Relaxed structures from a DFT study of interstitial N at the (101)[010] symmetric tilt grain boundary in θ-CuAl2

They can include metastable forms and reference structures, such as a clean host or a free molecule. Learned potentials proposed many of the starting structures, and made any amorphous part.

A periodic cell (Al112Cu56N), relaxed in r2SCAN with the first 28 atoms held:
169
Lattice="9.0021 -3.8423 0 6.0014 7.6847 0 0 0 26.5595" pbc="T T T"
Cu 6.043 -1.487 0
Al 4.078 0.1 0
Al 10.079 0.101 0
Al 1.006 0.968 0
Al 7.007 0.969 0
Cu 3.042 2.355 0
Cu 9.043 2.356 0
Al 7.079 3.943 0
Al 13.08 3.943 0
Al 4.006 4.811 0
Al 10.007 4.811 0
Cu 6.042 6.198 0
Al 8.067 -1.391 1.569
Al 5.066 2.451 1.569
Al 11.068 2.452 1.569
Al 8.067 6.294 1.569
Cu 8.968 -3.787 1.955
Cu 5.968 0.055 1.955
Cu 11.969 0.055 1.955
Cu 8.968 3.897 1.955
Cu 8.968 -3.787 24.604
Cu 5.968 0.055 24.604
Cu 11.969 0.055 24.604
Cu 8.968 3.897 24.604
Al 8.067 -1.391 24.991
Al 5.066 2.451 24.991
Al 11.068 2.452 24.991
Al 8.067 6.294 24.991
Al 2.096 1.593 2.367
Al 8.098 1.592 2.366
Al 5.101 5.434 2.364
Al 11.101 5.434 2.367
Al 3.965 0.092 3.499
Al 9.967 0.092 3.505
Al 6.967 3.931 3.492
Al 12.971 3.932 3.497
Cu 9.002 -2.242 3.809
Cu 5.999 1.6 3.808
Cu 12.003 1.598 3.806
Cu 9.002 5.444 3.806
Al 6.961 -0.744 4.174
Al 3.955 3.093 4.176
Al 9.96 3.096 4.172
Al 6.962 6.94 4.167
Al 2.045 1.604 5.362
Al 8.049 1.599 5.369
Al 5.049 5.444 5.35
Al 11.045 5.444 5.357
Cu 3 -0.742 5.693
Cu 9.005 -0.741 5.702
Cu 6.007 3.098 5.69
Cu 12.011 3.101 5.686
Al 8.049 -3.078 6.031
Al 5.046 0.757 6.029
Al 11.05 0.756 6.028
Al 8.049 4.604 6.023
Al 6.954 -0.74 7.214
Al 3.963 3.092 7.214
Al 9.969 3.116 7.194
Al 6.963 6.955 7.23
Cu 3.011 0.757 7.572
Cu 9.02 0.755 7.595
Cu 6.017 4.61 7.554
Cu 12.016 4.611 7.566
Al 3.982 -1.58 7.9
Al 9.962 -1.597 7.903
Al 6.958 2.265 7.904
Al 13.004 2.286 7.879
Al 11.13 0.79 9.024
Al 8.069 -3.092 9.102
Al 5.052 0.766 9.078
Al 8.056 4.63 9.085
Cu 9.008 2.331 9.392
Cu 6.041 -1.606 9.474
Cu 2.98 2.263 9.458
Cu 6.014 6.1 9.453
Al 7.938 0.031 9.746
Al 5.032 3.779 9.716
Al 2.052 -0.106 9.752
Al 11.051 3.749 9.751
Al 3.894 -1.63 10.931
Al 12.918 2.224 10.908
Al 6.838 2.325 10.936
Al 9.982 -1.663 10.995
Cu 5.924 -0.073 11.295
N 8.959 -0.127 11.311
Cu 3.132 3.744 11.345
Cu 9.04 3.74 11.322
Cu 6.046 7.603 11.336
Al 10.04 1.409 11.611
Al 6.844 -2.646 11.721
Al 3.935 1.337 11.694
Al 6.975 5.208 11.7
Al 8.03 -0.189 13.001
Cu 8.999 -2.46 13.341
Al 5.09 -1.073 13.292
Al 1.961 -0.177 13.343
Cu 6.035 1.393 13.28
Cu 11.967 1.397 13.287
Al 2.172 2.691 13.336
Al 14.065 2.747 13.29
Al 8.072 2.778 13.29
Al 4.996 3.67 13.335
Cu 8.997 5.265 13.293
Al 10.953 3.667 13.401
Al 9.892 1.251 14.819
Al 6.988 -2.471 14.867
Al 3.991 1.326 14.896
Al 6.956 5.163 14.881
Cu 6.025 -0.096 15.274
Cu 3.064 3.738 15.277
Cu 9.053 3.738 15.254
Cu 6.038 7.556 15.27
Al 3.906 -1.627 15.646
Al 12.899 2.216 15.644
Al 9.896 -1.633 15.657
Al 6.905 2.218 15.654
Al 2.041 -0.125 16.811
Al 8.039 -0.126 16.807
Al 5.049 3.72 16.803
Al 11.049 3.726 16.791
Cu 6.008 -1.627 17.11
Cu 3.004 2.208 17.121
Cu 9.016 2.202 17.089
Cu 6.007 6.053 17.121
Al 8.05 -3.13 17.48
Al 5.05 0.719 17.494
Al 11.053 0.717 17.46
Al 8.055 4.555 17.467
Al 3.957 -1.625 18.663
Al 9.962 -1.623 18.663
Al 6.974 2.222 18.658
Al 12.962 2.219 18.67
Cu 3.006 0.722 19.001
Cu 9.011 0.726 18.988
Cu 6.006 4.566 18.993
Cu 12.003 4.568 18.992
Al 6.963 -0.775 19.337
Al 3.962 3.063 19.337
Al 9.957 3.07 19.326
Al 6.958 6.909 19.344
Al 8.046 -3.113 20.526
Al 5.052 0.72 20.527
Al 11.051 0.728 20.524
Al 8.052 4.565 20.527
Cu 2.998 -0.775 20.872
Cu 9.006 -0.771 20.867
Cu 6.004 3.068 20.866
Cu 12.001 3.072 20.869
Al 2.045 1.576 21.202
Al 8.05 1.576 21.197
Al 5.046 5.415 21.201
Al 11.046 5.419 21.2
Al 6.958 -0.765 22.388
Al 3.959 3.074 22.388
Al 9.957 3.075 22.389
Al 6.955 6.916 22.388
Cu 6 1.58 22.748
Cu 8.998 -2.26 22.752
Cu 12.001 1.58 22.75
Cu 9.001 5.424 22.754
Al 3.963 0.075 23.063
Al 9.964 0.076 23.062
Al 6.963 3.917 23.06
Al 12.964 3.915 23.063
Al 2.1 1.584 24.199
Al 8.099 1.584 24.197
Al 5.101 5.424 24.195
Al 11.103 5.426 24.198

A periodic cell (Al112Cu56N), relaxed in r2SCAN with the first 28 atoms held:
169
Lattice="9.0021 -3.8423 0 6.0014 7.6847 0 0 0 26.5595" pbc="T T T"
Cu 6.043 -1.487 0
Al 4.078 0.1 0
Al 10.079 0.101 0
Al 1.006 0.968 0
Al 7.007 0.969 0
Cu 3.042 2.355 0
Cu 9.043 2.356 0
Al 7.079 3.943 0
Al 13.08 3.943 0
Al 4.006 4.811 0
Al 10.007 4.811 0
Cu 6.042 6.198 0
Al 8.067 -1.391 1.569
Al 5.066 2.451 1.569
Al 11.068 2.452 1.569
Al 8.067 6.294 1.569
Cu 8.968 -3.787 1.955
Cu 5.968 0.055 1.955
Cu 11.969 0.055 1.955
Cu 8.968 3.897 1.955
Cu 8.968 -3.787 24.604
Cu 5.968 0.055 24.604
Cu 11.969 0.055 24.604
Cu 8.968 3.897 24.604
Al 8.067 -1.391 24.991
Al 5.066 2.451 24.991
Al 11.068 2.452 24.991
Al 8.067 6.294 24.991
Al 2.1 1.588 2.363
Al 8.098 1.589 2.367
Al 5.1 5.431 2.362
Al 11.104 5.431 2.366
Al 3.966 0.082 3.498
Al 9.969 0.083 3.495
Al 6.965 3.925 3.495
Al 12.966 3.922 3.501
Cu 8.997 -2.255 3.805
Cu 5.996 1.593 3.808
Cu 11.999 1.591 3.808
Cu 9.006 5.434 3.806
Al 6.949 -0.756 4.169
Al 3.955 3.089 4.17
Al 9.959 3.085 4.171
Al 6.962 6.927 4.165
Al 2.054 1.586 5.346
Al 8.035 1.597 5.349
Al 5.043 5.441 5.356
Al 11.05 5.421 5.374
Cu 3.003 -0.767 5.693
Cu 9 -0.751 5.679
Cu 5.995 3.096 5.691
Cu 12.01 3.073 5.703
Al 8.044 -3.097 6.033
Al 5.062 0.736 6.027
Al 11.051 0.73 6.036
Al 8.05 4.581 6.032
Al 6.967 -0.763 7.227
Al 3.948 3.08 7.219
Al 9.981 3.094 7.203
Al 6.968 6.943 7.233
Cu 9.005 0.775 7.541
Cu 3.03 0.731 7.561
Cu 5.991 4.618 7.558
Cu 12.019 4.579 7.589
Al 9.997 -1.619 7.846
Al 3.988 -1.608 7.911
Al 6.922 2.248 7.895
Al 12.89 2.197 7.941
Al 8.083 -3.083 9.074
Al 5.061 0.719 9.097
Al 8.009 4.684 9.119
Al 10.909 0.631 9.256
Cu 8.927 2.418 9.36
Cu 6.054 -1.613 9.501
Cu 3.055 2.216 9.464
Cu 5.979 6.121 9.465
Al 7.953 0.053 9.708
Al 5.035 3.788 9.695
Al 2.059 -0.107 9.759
Al 11.041 3.74 9.781
N 9.584 0.158 10.657
Al 3.933 -1.617 10.941
Al 12.902 2.225 10.939
Al 6.836 2.311 10.93
Al 10.066 -1.638 10.993
Cu 9.035 3.759 11.345
Cu 6.041 7.657 11.331
Cu 6.075 -0.059 11.359
Cu 3.325 3.687 11.441
Al 3.926 1.259 11.713
Al 6.946 5.26 11.735
Al 6.932 -2.464 11.768
Al 9.896 1.447 11.965
Cu 9 -2.323 13.293
Al 5.024 -0.982 13.314
Cu 11.988 1.441 13.3
Cu 5.95 1.461 13.314
Al 7.929 2.926 13.305
Al 13.998 2.9 13.296
Cu 8.991 5.317 13.3
Al 1.929 -0.128 13.368
Al 2.163 2.757 13.353
Al 10.965 3.74 13.413
Al 5.01 3.744 13.519
Al 7.896 -0.125 13.561
Al 6.956 -2.467 14.906
Al 3.944 1.338 14.949
Al 9.953 1.371 14.875
Al 6.966 5.259 14.883
Cu 6.016 -0.07 15.3
Cu 3.044 3.781 15.312
Cu 9.038 3.773 15.261
Cu 6.047 7.636 15.261
Al 3.911 -1.605 15.674
Al 9.921 -1.589 15.681
Al 6.908 2.243 15.679
Al 12.926 2.252 15.66
Al 2.046 -0.086 16.812
Al 8.04 -0.094 16.804
Al 11.05 3.747 16.801
Al 5.055 3.755 16.808
Cu 6.007 -1.606 17.139
Cu 9.015 2.243 17.114
Cu 6.014 6.096 17.12
Cu 3.016 2.243 17.151
Al 8.055 -3.09 17.485
Al 5.059 0.747 17.515
Al 11.058 0.751 17.5
Al 8.049 4.59 17.474
Al 3.961 -1.607 18.674
Al 9.969 -1.601 18.674
Al 6.977 2.249 18.672
Al 12.976 2.251 18.672
Cu 3.008 0.741 19.015
Cu 9.008 0.745 18.995
Cu 6.01 4.592 18.999
Cu 12.008 4.585 19.006
Al 9.964 3.088 19.34
Al 6.966 6.93 19.344
Al 6.962 -0.755 19.351
Al 3.969 3.088 19.353
Al 8.05 -3.101 20.535
Al 5.052 0.741 20.535
Al 11.05 0.744 20.532
Al 8.052 4.584 20.53
Cu 3.004 -0.761 20.879
Cu 9.008 -0.757 20.872
Cu 6.008 3.087 20.873
Cu 12.006 3.083 20.875
Al 2.047 1.587 21.214
Al 8.051 1.589 21.205
Al 5.049 5.433 21.206
Al 11.05 5.429 21.209
Al 6.962 -0.755 22.391
Al 3.962 3.086 22.391
Al 9.963 3.084 22.392
Al 6.96 6.926 22.392
Cu 9.001 -2.252 22.756
Cu 6.001 1.591 22.754
Cu 12.003 1.589 22.755
Cu 9.002 5.43 22.757
Al 3.965 0.083 23.068
Al 9.965 0.084 23.067
Al 6.963 3.928 23.067
Al 12.967 3.922 23.068
Al 2.099 1.588 24.2
Al 8.098 1.589 24.199
Al 5.099 5.43 24.2
Al 11.104 5.429 24.199

A periodic cell (Al112Cu56N), relaxed in r2SCAN with the first 28 atoms held:
169
Lattice="9.0021 -3.8423 0 6.0014 7.6847 0 0 0 26.5595" pbc="T T T"
Cu 6.043 -1.487 0
Al 4.078 0.1 0
Al 10.079 0.101 0
Al 1.006 0.968 0
Al 7.007 0.969 0
Cu 3.042 2.355 0
Cu 9.043 2.356 0
Al 7.079 3.943 0
Al 13.08 3.943 0
Al 4.006 4.811 0
Al 10.007 4.811 0
Cu 6.042 6.198 0
Al 8.067 -1.391 1.569
Al 5.066 2.451 1.569
Al 11.068 2.452 1.569
Al 8.067 6.294 1.569
Cu 8.968 -3.787 1.955
Cu 5.968 0.055 1.955
Cu 11.969 0.055 1.955
Cu 8.968 3.897 1.955
Cu 8.968 -3.787 24.604
Cu 5.968 0.055 24.604
Cu 11.969 0.055 24.604
Cu 8.968 3.897 24.604
Al 8.067 -1.391 24.991
Al 5.066 2.451 24.991
Al 11.068 2.452 24.991
Al 8.067 6.294 24.991
Al 2.103 1.59 2.358
Al 8.098 1.591 2.362
Al 5.097 5.432 2.365
Al 11.103 5.428 2.366
Al 3.968 0.081 3.493
Al 9.971 0.086 3.481
Al 6.964 3.927 3.496
Al 12.966 3.918 3.501
Cu 8.998 -2.254 3.808
Cu 6.008 1.599 3.801
Cu 12.003 1.593 3.815
Cu 8.999 5.426 3.808
Al 6.953 -0.75 4.169
Al 3.979 3.098 4.152
Al 9.956 3.084 4.172
Al 6.949 6.922 4.168
Al 2.087 1.588 5.285
Al 8.041 1.59 5.371
Al 5.047 5.443 5.376
Al 11.043 5.431 5.359
Cu 2.984 -0.759 5.68
Cu 9.007 -0.746 5.665
Cu 6.006 3.095 5.701
Cu 12.001 3.09 5.707
Al 8.059 -3.098 6.039
Al 11.051 0.749 6.026
Al 5.034 0.762 5.997
Al 8.061 4.569 6.047
Al 6.905 -0.728 7.157
Al 3.973 3.095 7.233
Al 6.972 6.927 7.24
Al 9.97 3.075 7.269
Cu 3.042 0.739 7.561
Cu 9.002 0.728 7.58
Cu 6.009 4.595 7.588
Cu 12.026 4.599 7.586
Al 10.16 -1.498 7.733
Al 3.895 -1.631 7.866
Al 6.969 2.249 7.902
Al 12.938 2.207 7.917
Al 8.113 -3.182 8.966
Al 5.042 0.794 9.108
Al 11.055 0.764 9.127
Al 8.046 4.548 9.145
Cu 5.824 -1.556 9.415
Cu 2.989 2.244 9.469
Cu 9.01 2.201 9.511
Cu 6.027 6.079 9.489
Al 7.855 -0.005 9.678
Al 2.114 -0.158 9.759
Al 5.034 3.742 9.785
Al 11.061 3.747 9.793
N 8.394 -1.748 10.156
Al 12.957 2.24 10.938
Al 10.068 -1.794 11.026
Al 3.907 -1.632 10.992
Al 6.909 2.248 10.97
Cu 5.964 -0.029 11.347
Cu 3.005 3.781 11.344
Cu 9.066 3.766 11.369
Cu 6.223 7.424 11.461
Al 7.172 -2.25 11.628
Al 3.932 1.408 11.78
Al 9.996 1.471 11.774
Al 6.901 5.084 11.8
Al 5.036 -0.993 13.32
Al 10.957 -0.89 13.33
Cu 5.965 1.477 13.331
Cu 11.986 1.496 13.317
Al 8.009 2.865 13.329
Al 13.823 3.081 13.31
Cu 8.98 5.318 13.323
Cu 8.998 -2.359 13.351
Al 1.958 -0.107 13.401
Al 4.917 3.729 13.375
Al 7.944 -0.08 13.451
Al 10.933 3.746 13.454
Al 6.948 -2.436 14.922
Al 3.932 1.381 14.876
Al 9.954 1.404 14.91
Al 6.91 5.208 14.864
Cu 6.035 -0.061 15.286
Cu 3.044 3.791 15.283
Cu 9.032 3.783 15.291
Cu 6.041 7.609 15.277
Al 3.906 -1.591 15.687
Al 9.92 -1.602 15.694
Al 6.916 2.246 15.687
Al 12.931 2.242 15.687
Al 2.047 -0.092 16.816
Al 8.044 -0.092 16.819
Al 5.049 3.744 16.82
Al 11.049 3.749 16.813
Cu 6.007 -1.596 17.138
Cu 3.008 2.244 17.123
Cu 9.011 2.24 17.139
Cu 6.014 6.086 17.125
Al 8.047 -3.097 17.494
Al 5.042 0.749 17.49
Al 11.049 0.748 17.498
Al 8.051 4.593 17.488
Al 3.964 -1.598 18.678
Al 9.966 -1.599 18.675
Al 6.964 2.242 18.679
Al 12.966 2.244 18.676
Cu 3.003 0.749 19.01
Cu 9.004 0.745 19.013
Cu 6.007 4.591 19.005
Cu 12.006 4.589 19.01
Al 3.962 3.089 19.348
Al 6.964 6.931 19.349
Al 6.959 -0.752 19.353
Al 9.964 3.088 19.35
Al 8.045 -3.099 20.538
Al 5.042 0.748 20.534
Al 11.047 0.744 20.537
Al 8.047 4.587 20.533
Cu 3.001 -0.756 20.879
Cu 9.003 -0.757 20.88
Cu 6.004 3.088 20.878
Cu 12.005 3.087 20.88
Al 2.043 1.589 21.212
Al 8.043 1.588 21.211
Al 5.045 5.431 21.211
Al 11.044 5.43 21.211
Al 6.958 -0.757 22.393
Al 3.96 3.087 22.393
Al 9.961 3.085 22.395
Al 6.959 6.929 22.392
Cu 8.999 -2.252 22.758
Cu 5.997 1.59 22.756
Cu 12.001 1.589 22.756
Cu 8.998 5.433 22.757
Al 3.963 0.083 23.068
Al 9.965 0.083 23.071
Al 6.962 3.926 23.07
Al 12.962 3.924 23.075
Al 2.099 1.589 24.199
Al 8.098 1.588 24.197
Al 5.098 5.431 24.201
Al 11.098 5.434 24.199

A periodic cell (Al112Cu56N), relaxed in r2SCAN with the first 28 atoms held:
169
Lattice="9.0021 -3.8423 0 6.0014 7.6847 0 0 0 26.5595" pbc="T T T"
Cu 6.043 -1.487 0
Al 4.078 0.1 0
Al 10.079 0.101 0
Al 1.006 0.968 0
Al 7.007 0.969 0
Cu 3.042 2.355 0
Cu 9.043 2.356 0
Al 7.079 3.943 0
Al 13.08 3.943 0
Al 4.006 4.811 0
Al 10.007 4.811 0
Cu 6.042 6.198 0
Al 8.067 -1.391 1.569
Al 5.066 2.451 1.569
Al 11.068 2.452 1.569
Al 8.067 6.294 1.569
Cu 8.968 -3.787 1.955
Cu 5.968 0.055 1.955
Cu 11.969 0.055 1.955
Cu 8.968 3.897 1.955
Cu 8.968 -3.787 24.604
Cu 5.968 0.055 24.604
Cu 11.969 0.055 24.604
Cu 8.968 3.897 24.604
Al 8.067 -1.391 24.991
Al 5.066 2.451 24.991
Al 11.068 2.452 24.991
Al 8.067 6.294 24.991
Al 2.098 1.59 2.366
Al 8.105 1.589 2.368
Al 5.098 5.433 2.368
Al 11.103 5.431 2.364
Al 3.967 0.083 3.497
Al 9.97 0.082 3.512
Al 6.967 3.924 3.503
Al 12.969 3.926 3.505
Cu 9.002 -2.251 3.81
Cu 6.005 1.59 3.808
Cu 12.003 1.59 3.815
Cu 9.002 5.43 3.81
Al 6.962 -0.755 4.177
Al 3.962 3.086 4.171
Al 9.96 3.085 4.175
Al 6.958 6.929 4.171
Al 2.046 1.591 5.356
Al 8.052 1.59 5.368
Al 5.049 5.435 5.367
Al 11.055 5.433 5.36
Cu 3.006 -0.756 5.686
Cu 9.005 -0.758 5.706
Cu 6.009 3.081 5.696
Cu 12.005 3.087 5.701
Al 8.054 -3.102 6.04
Al 5.058 0.738 6.029
Al 11.051 0.745 6.039
Al 8.054 4.584 6.041
Al 6.968 -0.753 7.234
Al 3.965 3.087 7.217
Al 9.967 3.093 7.248
Al 6.965 6.926 7.226
Cu 3.012 0.744 7.556
Cu 9.02 0.757 7.586
Cu 5.998 4.591 7.566
Cu 12.008 4.585 7.579
Al 3.984 -1.589 7.887
Al 9.97 -1.606 7.907
Al 12.969 2.247 7.907
Al 6.982 2.251 7.919
Al 8.044 4.621 9.038
Al 8.052 -3.09 9.107
Al 5.081 0.736 9.078
Al 11.094 0.733 9.071
Cu 3.037 2.225 9.435
Cu 6.022 -1.601 9.457
Cu 9.037 2.25 9.493
Cu 6.004 6.091 9.457
Al 2.039 -0.083 9.753
Al 8.053 -0.097 9.762
Al 5.09 3.716 9.762
Al 11.053 3.759 9.803
Al 9.932 -1.59 10.91
Al 3.929 -1.545 10.9
Al 12.936 2.205 10.905
Al 6.969 2.256 10.97
Cu 8.954 3.915 11.224
Cu 6.063 -0.079 11.318
Cu 3.08 3.72 11.303
Cu 6.054 7.632 11.313
Al 9.941 1.194 11.595
Al 6.944 -2.483 11.702
Al 4.048 1.387 11.659
Al 6.92 5.257 11.722
Al 10.964 3.829 13.21
Cu 9.007 -2.401 13.287
Al 4.981 -0.923 13.283
Al 7.83 -0.278 13.315
Al 1.954 -0.129 13.296
Cu 12.091 1.373 13.282
Cu 6.106 1.485 13.284
N 10.104 2.097 13.274
Al 2.177 2.681 13.281
Al 8.245 2.834 13.282
Al 13.979 2.908 13.28
Al 4.998 3.698 13.31
Cu 8.967 5.321 13.287
Al 6.917 5.247 14.848
Al 6.911 -2.517 14.858
Al 4.036 1.372 14.91
Al 9.923 1.191 14.953
Cu 6.052 -0.085 15.256
Cu 3.075 3.722 15.263
Cu 8.96 3.907 15.343
Cu 6.046 7.629 15.256
Al 6.971 2.249 15.592
Al 9.929 -1.591 15.65
Al 3.925 -1.548 15.667
Al 12.941 2.202 15.66
Al 2.036 -0.083 16.808
Al 8.053 -0.1 16.799
Al 5.094 3.711 16.793
Al 11.054 3.753 16.772
Cu 6.024 -1.606 17.111
Cu 3.036 2.224 17.128
Cu 9.037 2.244 17.069
Cu 6.008 6.087 17.109
Al 8.052 -3.093 17.459
Al 5.08 0.734 17.49
Al 11.085 0.73 17.484
Al 8.043 4.614 17.53
Al 6.986 2.249 18.648
Al 3.988 -1.592 18.68
Al 9.977 -1.607 18.658
Al 12.97 2.245 18.657
Cu 3.012 0.739 19.005
Cu 9.02 0.752 18.974
Cu 5.995 4.585 18.996
Cu 12.009 4.581 18.988
Al 6.967 -0.753 19.331
Al 3.967 3.08 19.347
Al 9.966 3.086 19.319
Al 6.967 6.923 19.335
Al 8.051 -3.104 20.521
Al 5.054 0.736 20.533
Al 11.046 0.744 20.522
Al 8.052 4.58 20.521
Cu 3.005 -0.76 20.876
Cu 9.005 -0.76 20.855
Cu 6.01 3.079 20.869
Cu 12.006 3.084 20.864
Al 2.045 1.586 21.204
Al 8.052 1.585 21.191
Al 5.049 5.431 21.197
Al 11.055 5.428 21.204
Al 6.965 -0.755 22.384
Al 3.965 3.084 22.389
Al 9.963 3.081 22.386
Al 6.963 6.929 22.393
Cu 9.001 -2.254 22.749
Cu 12.004 1.587 22.746
Cu 6.004 1.588 22.753
Cu 9.002 5.426 22.75
Al 3.967 0.077 23.065
Al 9.968 0.08 23.052
Al 6.965 3.921 23.063
Al 12.966 3.925 23.059
Al 2.1 1.584 24.195
Al 8.105 1.585 24.194
Al 5.099 5.431 24.195
Al 11.104 5.427 24.2

A periodic cell (Al112Cu56N), relaxed in r2SCAN with the first 28 atoms held:
169
Lattice="9.0021 -3.8423 0 6.0014 7.6847 0 0 0 26.5595" pbc="T T T"
Cu 6.043 -1.487 0
Al 4.078 0.1 0
Al 10.079 0.101 0
Al 1.006 0.968 0
Al 7.007 0.969 0
Cu 3.042 2.355 0
Cu 9.043 2.356 0
Al 7.079 3.943 0
Al 13.08 3.943 0
Al 4.006 4.811 0
Al 10.007 4.811 0
Cu 6.042 6.198 0
Al 8.067 -1.391 1.569
Al 5.066 2.451 1.569
Al 11.068 2.452 1.569
Al 8.067 6.294 1.569
Cu 8.968 -3.787 1.955
Cu 5.968 0.055 1.955
Cu 11.969 0.055 1.955
Cu 8.968 3.897 1.955
Cu 8.968 -3.787 24.604
Cu 5.968 0.055 24.604
Cu 11.969 0.055 24.604
Cu 8.968 3.897 24.604
Al 8.067 -1.391 24.991
Al 5.066 2.451 24.991
Al 11.068 2.452 24.991
Al 8.067 6.294 24.991
Al 2.099 1.594 2.365
Al 8.109 1.587 2.361
Al 5.099 5.434 2.364
Al 11.107 5.431 2.368
Al 3.968 0.089 3.499
Al 9.971 0.085 3.515
Al 6.972 3.929 3.501
Al 12.978 3.927 3.503
Cu 9.008 -2.244 3.813
Cu 6.005 1.6 3.8
Cu 12.005 1.593 3.813
Cu 9.004 5.441 3.804
Al 6.969 -0.749 4.165
Al 3.966 3.093 4.167
Al 9.972 3.097 4.165
Al 6.962 6.936 4.174
Al 8.054 1.606 5.335
Al 2.056 1.589 5.353
Al 5.053 5.432 5.366
Al 11.048 5.434 5.364
Cu 3.002 -0.754 5.694
Cu 9.006 -0.765 5.727
Cu 6.008 3.089 5.696
Cu 12.014 3.096 5.698
Al 8.069 -3.11 6.027
Al 5.001 0.782 6.012
Al 11.073 0.751 6.042
Al 8.061 4.588 6.031
Al 6.876 -0.714 7.136
Al 3.973 3.097 7.246
Al 9.981 3.127 7.239
Al 6.968 6.917 7.227
Cu 9.03 0.828 7.513
Cu 2.983 0.747 7.595
Cu 6.033 4.579 7.579
Cu 12.052 4.604 7.583
Al 3.946 -1.616 7.894
Al 10.058 -1.501 7.899
Al 6.977 2.229 7.898
Al 13.016 2.252 7.877
Al 5.088 0.718 9.101
Al 11.143 0.819 9.098
Al 8.06 4.548 9.125
Al 7.945 -3.173 9.254
N 8.982 -1.617 9.446
Cu 5.923 -1.622 9.475
Cu 3.114 2.216 9.477
Cu 9.033 2.188 9.487
Cu 6.029 6.081 9.463
Al 7.942 -0.066 9.644
Al 2.136 -0.224 9.792
Al 5.083 3.741 9.787
Al 11.05 3.723 9.784
Al 6.931 2.206 10.95
Al 12.93 2.206 10.948
Al 10.067 -1.818 10.958
Al 3.932 -1.676 10.978
Cu 3.006 3.745 11.319
Cu 6.096 -0.128 11.35
Cu 9.047 3.733 11.352
Cu 6.082 7.483 11.398
Al 3.954 1.348 11.726
Al 6.931 5.13 11.74
Al 6.83 -2.575 11.833
Al 9.956 1.395 11.75
Cu 8.95 -2.414 13.26
Al 4.945 -0.942 13.312
Al 10.937 -0.942 13.291
Al 1.931 -0.143 13.334
Al 7.933 -0.141 13.306
Cu 5.966 1.447 13.297
Cu 11.968 1.439 13.304
Al 7.999 2.841 13.312
Al 14.032 2.762 13.327
Al 4.913 3.683 13.32
Cu 8.957 5.284 13.317
Al 10.913 3.69 13.352
Al 6.942 -2.491 14.864
Al 9.924 1.341 14.872
Al 3.932 1.358 14.864
Al 6.938 5.174 14.891
Cu 6.046 -0.087 15.259
Cu 3.03 3.745 15.258
Cu 9.045 3.747 15.266
Cu 6.037 7.589 15.257
Al 3.915 -1.629 15.673
Al 9.904 -1.638 15.653
Al 6.905 2.222 15.672
Al 12.9 2.22 15.675
Al 2.044 -0.122 16.796
Al 8.051 -0.122 16.801
Al 5.036 3.73 16.806
Al 11.044 3.729 16.808
Cu 6.013 -1.621 17.108
Cu 3 2.216 17.107
Cu 9.008 2.216 17.114
Cu 6.007 6.061 17.117
Al 8.047 -3.118 17.468
Al 5.041 0.722 17.471
Al 11.047 0.722 17.476
Al 8.052 4.567 17.484
Al 3.964 -1.619 18.662
Al 9.961 -1.62 18.665
Al 6.959 2.222 18.664
Al 12.96 2.222 18.666
Cu 3.001 0.727 18.992
Cu 9.004 0.727 18.995
Cu 6.003 4.57 18.998
Cu 12.009 4.573 18.994
Al 6.96 -0.77 19.334
Al 3.957 3.069 19.337
Al 9.961 3.07 19.338
Al 6.958 6.914 19.34
Al 8.046 -3.112 20.53
Al 5.044 0.73 20.524
Al 11.048 0.729 20.525
Al 8.046 4.57 20.529
Cu 3 -0.77 20.869
Cu 9.001 -0.77 20.87
Cu 6 3.072 20.871
Cu 12.001 3.074 20.869
Al 2.042 1.577 21.199
Al 8.044 1.576 21.201
Al 5.043 5.418 21.202
Al 11.046 5.421 21.2
Al 6.956 -0.767 22.389
Al 3.957 3.075 22.391
Al 9.959 3.08 22.388
Al 6.956 6.921 22.387
Cu 8.999 -2.26 22.753
Cu 5.997 1.58 22.75
Cu 11.998 1.581 22.75
Cu 8.997 5.426 22.752
Al 3.961 0.076 23.064
Al 9.964 0.075 23.062
Al 6.96 3.917 23.064
Al 12.963 3.916 23.063
Al 2.097 1.585 24.197
Al 8.097 1.586 24.195
Al 5.098 5.427 24.197
Al 11.101 5.428 24.197
